Relaxed surfaces of Zr3TaC4 (Pm-3m)

Miller indices refer to the conventional cell with roughly a = 4.6 Å. A slab's termination, or an adsorbate's site, needn't be the most stable one. Unless it was free, the lattice is the bulk crystal's, which may come from another functional.

A (100) slab (12 C, 3 Ta and 9 Zr atoms), relaxed in r2SCAN with the first 8 atoms held:
24
Lattice="4.6402 0 0 0 4.6402 0 0 0 26.6005" pbc="T T F"
Ta 0 0 12.14
C 2.32 0 12.14
C 0 2.32 12.14
Zr 2.32 2.32 12.14
C 0 0 14.46
Zr 2.32 0 14.46
Zr 0 2.32 14.46
C 2.32 2.32 14.46
C 2.32 0 7.498
C 0 2.32 7.498
Zr 2.32 2.32 7.539
Ta 0 0 7.696
C 0 0 9.771
C 2.32 2.32 9.772
Zr 2.32 0 9.852
Zr 0 2.32 9.852
Ta 0 0 16.764
C 2.32 0 16.806
C 0 2.32 16.806
Zr 2.32 2.32 16.754
C 0 0 18.968
Zr 2.32 0 19.024
Zr 0 2.32 19.024
C 2.32 2.32 19.133

A (110) slab (16 C, 4 Ta and 12 Zr atoms), relaxed in r2SCAN:
32
Lattice="4.6402 0 0 0 6.5622 0 0 0 28.1244" pbc="T T F"
C 0 4.76 7.73
Zr 2.32 4.835 7.676
Zr 0 6.513 9.147
C 2.32 6.471 9.054
C 2.32 3.342 9.181
Ta 0 3.447 9.326
C 0 1.638 10.716
Zr 2.32 1.661 10.69
C 0 4.961 10.772
Zr 2.32 4.957 10.865
Ta 0 0.02 12.441
C 2.32 0.029 12.423
C 2.32 3.285 12.417
Zr 0 3.282 12.461
Zr 2.32 1.644 14.031
C 0 1.656 14.062
C 0 4.937 14.062
Zr 2.32 4.925 14.093
Zr 0 0.001 15.663
C 2.32 0.004 15.708
Ta 0 3.301 15.683
C 2.32 3.31 15.701
Zr 2.32 1.676 17.26
C 0 1.68 17.352
C 0 4.919 17.408
Zr 2.32 4.942 17.434
Ta 0 0.166 18.799
C 2.32 0.061 18.944
Zr 0 3.231 18.977
C 2.32 3.19 19.07
C 0 1.478 20.395
Zr 2.32 1.554 20.448

A (310) slab (28 C, 7 Ta and 21 Zr atoms), relaxed in r2SCAN with the first 20 atoms held:
56
Lattice="4.6402 0 0 0 14.6736 0 0 0 25.2715" pbc="T T F"
Zr 0 4.402 11.168
C 2.32 4.402 11.168
Ta 0 11.739 11.168
C 2.32 11.739 11.168
C 0 2.201 11.902
Zr 2.32 2.201 11.902
C 0 9.538 11.902
Zr 2.32 9.538 11.902
Zr 0 0 12.636
C 2.32 0 12.636
Ta 0 7.337 12.636
C 2.32 7.337 12.636
C 0 5.136 13.369
Zr 2.32 5.136 13.369
C 0 12.473 13.369
Zr 2.32 12.473 13.369
Ta 0 2.935 14.103
C 2.32 2.935 14.103
Zr 0 10.271 14.103
C 2.32 10.271 14.103
Zr 2.32 0.588 7.571
C 0 0.658 7.657
C 2.32 5.724 8.215
C 2.32 13.233 8.189
Zr 0 13.187 8.323
Ta 0 5.649 8.446
C 0 3.707 8.956
Zr 2.32 3.691 9.057
C 0 11.037 9.058
Zr 2.32 11.032 9.062
Ta 0 1.449 9.586
C 2.32 1.447 9.597
C 2.32 8.9 9.697
Zr 0 8.901 9.762
C 0 6.587 10.299
Zr 2.32 6.67 10.34
C 0 13.906 10.422
Zr 2.32 13.951 10.482
C 0 8.072 14.83
Zr 2.32 8.066 14.77
C 0 0.686 14.96
Zr 2.32 0.662 14.95
Ta 0 13.069 15.388
C 2.32 13.139 15.552
Zr 0 5.847 15.672
C 2.32 5.905 15.76
C 0 3.556 16.195
Zr 2.32 3.609 16.215
Zr 2.32 11.022 16.249
C 0 11.085 16.307
Ta 0 8.814 16.782
Zr 0 1.567 16.989
C 2.32 1.621 17.031
C 2.32 8.861 16.98
Zr 2.32 6.887 17.735
C 0 6.977 17.73
